Relaxed surfaces of Co3Ga7 (Im-3m)

Miller indices refer to the conventional cell with roughly a = 8.4 Å. A slab's termination, or an adsorbate's site, needn't be the most stable one. Unless it was free, the lattice is the bulk crystal's, which may come from another functional.

A (111) slab with H added as an adsorbate (24 Co, 56 Ga and 1 H atoms), relaxed in RPBE with the first 40 atoms held:
81
Lattice="12.0659 0 0 6.0329 10.4493 0 0 0 23.6" pbc="T T F"
Ga 6.033 3.483 5.855
Co 6.033 1.112 6.41
Co 3.98 4.669 6.41
Co 8.086 4.669 6.41
Ga 1.688 0.975 6.512
Ga 10.378 0.975 6.512
Ga 6.033 8.5 6.512
Ga 10.361 4.219 6.949
Ga 13.77 4.219 6.949
Ga 8.835 6.863 6.949
Ga 15.297 6.863 6.949
Ga 10.539 9.816 6.949
Ga 13.592 9.816 6.949
Ga 4.046 2.336 7.272
Ga 8.02 2.336 7.272
Ga 6.033 5.778 7.272
Co 12.066 2.469 7.375
Co 8.171 9.215 7.375
Co 15.961 9.215 7.375
Ga 12.066 6.966 8.232
Ga 0 0 8.29
Co 12.066 4.554 8.751
Co 9.977 8.172 8.751
Co 14.155 8.172 8.751
Ga 6.033 1.295 8.877
Ga 4.138 4.577 8.877
Ga 7.928 4.577 8.877
Ga 10.582 2.606 9.369
Ga 13.55 2.606 9.369
Ga 7.548 7.861 9.369
Ga 16.584 7.861 9.369
Ga 9.032 10.432 9.369
Ga 15.1 10.432 9.369
Co 3.897 2.25 9.751
Co 8.169 2.25 9.751
Co 6.033 5.95 9.751
Ga 10.16 5.866 9.789
Ga 13.972 5.866 9.789
Ga 12.066 9.167 9.789
Ga 6.033 3.483 10.312
Ga 12.066 0.006 10.786
Co 2.137 1.239 11.349
Co 9.929 1.239 11.349
Ga 12.066 4.768 11.306
Co 6.033 7.987 11.347
Ga 10.158 8.074 11.308
Ga 13.974 8.074 11.308
Ga 4.553 0.871 11.73
Ga 7.513 0.871 11.73
Ga 3.023 3.52 11.705
Ga 9.043 3.52 11.705
Ga 4.522 6.076 11.728
Ga 7.544 6.076 11.728
Ga 12.066 2.176 12.237
Ga 7.925 9.36 12.224
Ga 16.207 9.36 12.224
Co 9.978 5.768 12.34
Co 14.154 5.768 12.34
Co 12.066 9.404 12.35
Ga 6.033 3.476 12.831
Ga 12.066 6.977 12.865
Co 3.906 4.716 13.711
Co 8.16 4.716 13.711
Co 6.033 1.011 13.81
Ga 1.983 1.123 13.848
Ga 10.082 1.123 13.848
Ga 6.033 8.147 13.822
Ga 10.562 4.149 14.136
Ga 13.57 4.149 14.136
Ga 10.359 9.647 14.132
Ga 13.773 9.647 14.132
Ga 8.828 7.048 14.158
Ga 15.304 7.048 14.158
Ga 4.196 2.461 14.458
Ga 7.87 2.461 14.458
Ga 6.033 5.405 14.605
Co 12.066 2.382 14.69
Co 8.079 9.234 14.696
Co 16.052 9.234 14.696
Ga 0 0 15.234
H 6.033 1.538 15.261

A (111) slab with H added as an adsorbate (24 Co, 56 Ga and 1 H atoms), relaxed in RPBE with the first 40 atoms held:
81
Lattice="12.0659 0 0 6.0329 10.4493 0 0 0 23.6" pbc="T T F"
Ga 6.033 3.483 5.855
Co 6.033 1.112 6.41
Co 3.98 4.669 6.41
Co 8.086 4.669 6.41
Ga 1.688 0.975 6.512
Ga 10.378 0.975 6.512
Ga 6.033 8.5 6.512
Ga 10.361 4.219 6.949
Ga 13.77 4.219 6.949
Ga 8.835 6.863 6.949
Ga 15.297 6.863 6.949
Ga 10.539 9.816 6.949
Ga 13.592 9.816 6.949
Ga 4.046 2.336 7.272
Ga 8.02 2.336 7.272
Ga 6.033 5.778 7.272
Co 12.066 2.469 7.375
Co 8.171 9.215 7.375
Co 15.961 9.215 7.375
Ga 12.066 6.966 8.232
Ga 0 0 8.29
Co 12.066 4.554 8.751
Co 9.977 8.172 8.751
Co 14.155 8.172 8.751
Ga 6.033 1.295 8.877
Ga 4.138 4.577 8.877
Ga 7.928 4.577 8.877
Ga 10.582 2.606 9.369
Ga 13.55 2.606 9.369
Ga 7.548 7.861 9.369
Ga 16.584 7.861 9.369
Ga 9.032 10.432 9.369
Ga 15.1 10.432 9.369
Co 3.897 2.25 9.751
Co 8.169 2.25 9.751
Co 6.033 5.95 9.751
Ga 10.16 5.866 9.789
Ga 13.972 5.866 9.789
Ga 12.066 9.167 9.789
Ga 6.033 3.483 10.312
Ga 12.06 0.022 10.796
Co 2.141 1.237 11.341
Ga 12.065 4.765 11.31
Co 6.029 7.995 11.345
Ga 10.167 8.058 11.314
Ga 13.97 8.052 11.318
Co 9.925 1.24 11.352
Ga 4.549 0.876 11.725
Ga 7.513 0.874 11.725
Ga 3.051 3.518 11.706
Ga 9.011 3.519 11.701
Ga 4.521 6.089 11.736
Ga 7.543 6.089 11.734
Ga 12.072 2.212 12.236
Ga 7.932 9.359 12.215
Ga 16.197 9.375 12.234
Co 14.147 5.746 12.381
Co 9.981 5.757 12.36
Co 12.069 9.373 12.359
Ga 6.036 3.495 12.813
Ga 12.068 6.957 12.892
Co 6.025 1 13.718
Co 3.926 4.727 13.72
Co 8.153 4.73 13.716
Ga 1.977 1.146 13.812
Ga 6.03 8.176 13.817
Ga 10.121 1.17 13.857
Ga 10.456 4.053 14.143
Ga 10.348 9.7 14.148
Ga 13.732 4.071 14.21
Ga 8.821 7.069 14.162
Ga 15.321 7.064 14.174
Ga 13.791 9.717 14.155
Ga 7.757 2.475 14.534
Ga 4.347 2.506 14.575
Ga 6.039 5.411 14.62
Co 12.106 2.479 14.73
Co 8.068 9.27 14.693
Co 16.063 9.268 14.704
Ga 12.067 0.06 15.248
H 12.58 3.615 15.701

A (111) slab with S added as an adsorbate (24 Co, 56 Ga and 1 S atoms), relaxed in RPBE with the first 40 atoms held:
81
Lattice="12.0659 0 0 6.0329 10.4493 0 0 0 23.6" pbc="T T F"
Ga 6.033 3.483 5.855
Co 6.033 1.112 6.41
Co 3.98 4.669 6.41
Co 8.086 4.669 6.41
Ga 1.688 0.975 6.512
Ga 10.378 0.975 6.512
Ga 6.033 8.5 6.512
Ga 10.361 4.219 6.949
Ga 13.77 4.219 6.949
Ga 8.835 6.863 6.949
Ga 15.297 6.863 6.949
Ga 10.539 9.816 6.949
Ga 13.592 9.816 6.949
Ga 4.046 2.336 7.272
Ga 8.02 2.336 7.272
Ga 6.033 5.778 7.272
Co 12.066 2.469 7.375
Co 8.171 9.215 7.375
Co 15.961 9.215 7.375
Ga 12.066 6.966 8.232
Ga 0 0 8.29
Co 12.066 4.554 8.751
Co 9.977 8.172 8.751
Co 14.155 8.172 8.751
Ga 6.033 1.295 8.877
Ga 4.138 4.577 8.877
Ga 7.928 4.577 8.877
Ga 10.582 2.606 9.369
Ga 13.55 2.606 9.369
Ga 7.548 7.861 9.369
Ga 16.584 7.861 9.369
Ga 9.032 10.432 9.369
Ga 15.1 10.432 9.369
Co 3.897 2.25 9.751
Co 8.169 2.25 9.751
Co 6.033 5.95 9.751
Ga 10.16 5.866 9.789
Ga 13.972 5.866 9.789
Ga 12.066 9.167 9.789
Ga 6.033 3.483 10.312
Ga 18.066 10.43 10.801
Co 2.12 1.224 11.347
Co 9.919 1.235 11.343
Ga 12.073 4.772 11.311
Co 6.029 7.972 11.343
Ga 10.17 8.07 11.311
Ga 13.987 8.076 11.329
Ga 4.539 0.881 11.728
Ga 7.523 0.853 11.742
Ga 3.033 3.49 11.728
Ga 9.025 3.499 11.722
Ga 4.5 6.089 11.742
Ga 7.543 6.066 11.722
Ga 12.048 2.178 12.228
Ga 7.91 9.345 12.228
Ga 16.184 9.344 12.295
Co 9.974 5.758 12.352
Co 14.152 5.76 12.355
Co 12.065 9.376 12.355
Ga 6.031 3.482 12.82
Ga 12.072 6.97 12.873
Co 6.016 1.038 13.719
Co 3.907 4.691 13.719
Co 8.186 4.726 13.711
Ga 1.989 1.148 13.822
Ga 10.063 1.11 13.834
Ga 5.992 8.16 13.834
Ga 10.548 4.11 14.153
Ga 13.621 4.087 14.164
Ga 8.834 7.08 14.153
Ga 10.35 9.753 14.164
Ga 15.243 6.887 14.306
Ga 13.586 9.758 14.306
Ga 4.372 2.524 14.631
Ga 7.75 2.498 14.567
Ga 6.039 5.462 14.567
Co 12.062 2.364 14.694
Co 8.079 9.264 14.694
Co 16.011 9.244 14.786
Ga 18.076 10.436 15.197
S 14.438 8.336 16.022

A (111) slab with S added as an adsorbate (24 Co, 56 Ga and 1 S atoms), relaxed in RPBE with the first 40 atoms held:
81
Lattice="12.0659 0 0 6.0329 10.4493 0 0 0 23.6" pbc="T T F"
Ga 6.033 3.483 5.855
Co 6.033 1.112 6.41
Co 3.98 4.669 6.41
Co 8.086 4.669 6.41
Ga 1.688 0.975 6.512
Ga 10.378 0.975 6.512
Ga 6.033 8.5 6.512
Ga 10.361 4.219 6.949
Ga 13.77 4.219 6.949
Ga 8.835 6.863 6.949
Ga 15.297 6.863 6.949
Ga 10.539 9.816 6.949
Ga 13.592 9.816 6.949
Ga 4.046 2.336 7.272
Ga 8.02 2.336 7.272
Ga 6.033 5.778 7.272
Co 12.066 2.469 7.375
Co 8.171 9.215 7.375
Co 15.961 9.215 7.375
Ga 12.066 6.966 8.232
Ga 0 0 8.29
Co 12.066 4.554 8.751
Co 9.977 8.172 8.751
Co 14.155 8.172 8.751
Ga 6.033 1.295 8.877
Ga 4.138 4.577 8.877
Ga 7.928 4.577 8.877
Ga 10.582 2.606 9.369
Ga 13.55 2.606 9.369
Ga 7.548 7.861 9.369
Ga 16.584 7.861 9.369
Ga 9.032 10.432 9.369
Ga 15.1 10.432 9.369
Co 3.897 2.25 9.751
Co 8.169 2.25 9.751
Co 6.033 5.95 9.751
Ga 10.16 5.866 9.789
Ga 13.972 5.866 9.789
Ga 12.066 9.167 9.789
Ga 6.033 3.483 10.312
Ga 18.072 10.434 10.813
Co 2.135 1.233 11.313
Ga 12.051 4.768 11.311
Ga 10.155 8.052 11.311
Ga 13.948 8.053 11.301
Co 9.939 1.238 11.377
Co 6.042 7.989 11.377
Ga 4.592 0.893 11.68
Ga 7.541 0.865 11.743
Ga 3.069 3.531 11.68
Ga 9.039 3.514 11.723
Ga 4.519 6.098 11.743
Ga 7.563 6.071 11.723
Ga 12.075 2.205 12.218
Ga 16.128 9.311 12.211
Ga 7.947 9.355 12.218
Co 14.141 5.729 12.355
Co 9.989 5.767 12.411
Co 12.031 9.382 12.355
Ga 6.078 3.509 12.802
Ga 12.068 6.967 12.891
Co 6.061 1.03 13.725
Ga 2.14 1.236 13.674
Co 3.923 4.734 13.725
Co 8.221 4.746 13.745
Ga 10.217 1.024 13.871
Ga 5.995 8.336 13.871
Ga 10.569 3.936 14.142
Ga 13.615 4.059 14.129
Ga 15.222 7.033 14.149
Ga 8.693 7.184 14.142
Ga 13.702 9.666 14.149
Ga 10.323 9.762 14.129
Ga 7.778 2.512 14.551
Ga 4.448 2.568 14.625
Ga 6.064 5.48 14.551
Co 15.918 9.19 14.715
Co 12.223 2.209 14.766
Co 8.024 9.481 14.766
S 1.361 0.786 16.092
Ga 17.444 10.072 16.213

A (111) slab with S added as an adsorbate (24 Co, 56 Ga and 1 S atoms), relaxed in RPBE with the first 40 atoms held:
81
Lattice="12.0659 0 0 6.0329 10.4493 0 0 0 23.6" pbc="T T F"
Ga 6.033 3.483 5.855
Co 6.033 1.112 6.41
Co 3.98 4.669 6.41
Co 8.086 4.669 6.41
Ga 1.688 0.975 6.512
Ga 10.378 0.975 6.512
Ga 6.033 8.5 6.512
Ga 10.361 4.219 6.949
Ga 13.77 4.219 6.949
Ga 8.835 6.863 6.949
Ga 15.297 6.863 6.949
Ga 10.539 9.816 6.949
Ga 13.592 9.816 6.949
Ga 4.046 2.336 7.272
Ga 8.02 2.336 7.272
Ga 6.033 5.778 7.272
Co 12.066 2.469 7.375
Co 8.171 9.215 7.375
Co 15.961 9.215 7.375
Ga 12.066 6.966 8.232
Ga 0 0 8.29
Co 12.066 4.554 8.751
Co 9.977 8.172 8.751
Co 14.155 8.172 8.751
Ga 6.033 1.295 8.877
Ga 4.138 4.577 8.877
Ga 7.928 4.577 8.877
Ga 10.582 2.606 9.369
Ga 13.55 2.606 9.369
Ga 7.548 7.861 9.369
Ga 16.584 7.861 9.369
Ga 9.032 10.432 9.369
Ga 15.1 10.432 9.369
Co 3.897 2.25 9.751
Co 8.169 2.25 9.751
Co 6.033 5.95 9.751
Ga 10.16 5.866 9.789
Ga 13.972 5.866 9.789
Ga 12.066 9.167 9.789
Ga 6.033 3.483 10.312
Ga 12.066 0.016 10.776
Ga 12.066 4.75 11.297
Co 6.033 7.986 11.348
Ga 10.149 8.073 11.298
Ga 13.983 8.073 11.298
Co 2.142 1.239 11.354
Co 9.924 1.239 11.354
Ga 3.019 3.503 11.724
Ga 9.047 3.503 11.724
Ga 4.522 6.06 11.708
Ga 7.544 6.06 11.708
Ga 4.549 0.887 11.756
Ga 7.517 0.887 11.756
Ga 7.901 9.382 12.234
Ga 16.231 9.382 12.234
Ga 12.066 2.139 12.275
Co 9.968 5.77 12.33
Co 14.164 5.77 12.33
Co 12.066 9.374 12.336
Ga 12.066 6.956 12.841
Ga 6.033 3.342 12.856
Co 3.9 4.721 13.697
Co 8.166 4.721 13.697
Co 6.033 0.956 13.789
Ga 6.033 8.136 13.84
Ga 2.114 1.205 13.875
Ga 9.952 1.205 13.875
Ga 10.591 4.202 14.118
Ga 13.541 4.202 14.118
Ga 8.789 7.051 14.144
Ga 15.343 7.051 14.144
Ga 10.344 9.599 14.071
Ga 13.788 9.599 14.071
Ga 6.033 5.407 14.535
Co 12.066 2.424 14.682
Co 8.079 9.261 14.68
Co 16.052 9.261 14.68
Ga 4.274 2.683 14.837
Ga 7.792 2.683 14.837
Ga 12.066 0.062 15.108
S 6.033 1.608 15.983

A (111) slab (24 Co and 56 Ga atoms), relaxed in RPBE with the first 40 atoms held:
80
Lattice="12.0659 0 0 6.0329 10.4493 0 0 0 23.6" pbc="T T F"
Ga 6.033 3.483 5.855
Co 6.033 1.112 6.41
Co 3.98 4.669 6.41
Co 8.086 4.669 6.41
Ga 1.688 0.975 6.512
Ga 10.378 0.975 6.512
Ga 6.033 8.5 6.512
Ga 10.361 4.219 6.949
Ga 13.77 4.219 6.949
Ga 8.835 6.863 6.949
Ga 15.297 6.863 6.949
Ga 10.539 9.816 6.949
Ga 13.592 9.816 6.949
Ga 4.046 2.336 7.272
Ga 8.02 2.336 7.272
Ga 6.033 5.778 7.272
Co 12.066 2.469 7.375
Co 8.171 9.215 7.375
Co 15.961 9.215 7.375
Ga 12.066 6.966 8.232
Ga 0 0 8.29
Co 12.066 4.554 8.751
Co 9.977 8.172 8.751
Co 14.155 8.172 8.751
Ga 6.033 1.295 8.877
Ga 4.138 4.577 8.877
Ga 7.928 4.577 8.877
Ga 10.582 2.606 9.369
Ga 13.55 2.606 9.369
Ga 7.548 7.861 9.369
Ga 16.584 7.861 9.369
Ga 9.032 10.432 9.369
Ga 15.1 10.432 9.369
Co 3.897 2.25 9.751
Co 8.169 2.25 9.751
Co 6.033 5.95 9.751
Ga 10.16 5.866 9.789
Ga 13.972 5.866 9.789
Ga 12.066 9.167 9.789
Ga 6.033 3.483 10.312
Ga 0.003 0.002 10.788
Co 2.138 1.235 11.35
Co 9.933 1.234 11.349
Ga 12.067 4.766 11.312
Co 6.035 7.985 11.349
Ga 10.161 8.068 11.312
Ga 13.975 8.069 11.312
Ga 4.552 0.878 11.73
Ga 7.519 0.88 11.73
Ga 3.036 3.503 11.73
Ga 9.033 3.502 11.728
Ga 4.521 6.072 11.73
Ga 7.549 6.072 11.728
Ga 12.069 2.188 12.224
Ga 7.929 9.358 12.224
Ga 16.209 9.358 12.225
Co 9.979 5.762 12.346
Co 14.158 5.763 12.348
Co 12.07 9.38 12.348
Ga 6.037 3.486 12.811
Ga 12.068 6.967 12.866
Co 6.037 1.018 13.723
Co 3.9 4.719 13.723
Co 8.174 4.719 13.721
Ga 1.995 1.152 13.829
Ga 10.08 1.152 13.83
Ga 6.038 8.153 13.83
Ga 10.544 4.121 14.146
Ga 8.84 7.071 14.146
Ga 15.303 7.071 14.149
Ga 13.775 9.717 14.149
Ga 13.599 4.121 14.151
Ga 10.368 9.717 14.151
Ga 4.351 2.512 14.59
Ga 7.728 2.51 14.586
Ga 6.038 5.438 14.586
Co 12.071 2.377 14.687
Co 8.094 9.265 14.687
Co 16.05 9.267 14.69
Ga 0.004 0.002 15.235
